Relaxed crystal structures

PbFeF6 (R-3), relaxed in r2SCAN+U:
{"group": "R-3", "cell": {"a": 5.355, "c": 14.616}, "sites": [["Fe", "3a", 0, 0, 0], ["Pb", "3b", 0, 0, 0.5], ["F", "18f", 0.0295, 0.3856, 0.7435]]}

FeWF6 (P-1), relaxed in r2SCAN+U:
{"group": "P-1", "cell": {"a": 5.071, "b": 5.203, "c": 5.582, "alpha": 90.83, "beta": 116.44, "gamma": 118.51}, "sites": [["Fe", "1a", 0, 0, 0], ["W", "1g", 0, 0.5, 0.5], ["F", "2i", 0.1228, 0.7309, 0.2539], ["F", "2i", 0.1283, 0.8776, 0.7503], ["F", "2i", 0.4857, 0.6193, 0.739]]}

FePdF4 (Cmmm), relaxed in r2SCAN+U:
{"group": "Cmmm", "cell": {"a": 6.9, "b": 6.881, "c": 3.32}, "sites": [["Fe", "2a", 0, 0, 0], ["Pd", "2c", 0.5, 0, 0.5], ["F", "4i", 0, 0.2905, 0], ["F", "4h", 0.1865, 0, 0.5]]}

FeRuF6 (R-3), relaxed in r2SCAN+U:
{"group": "R-3", "cell": {"a": 5.015, "c": 13.682}, "sites": [["Fe", "3a", 0, 0, 0], ["Ru", "3b", 0, 0, 0.5], ["F", "18f", 0.0033, 0.3647, 0.7489]]}
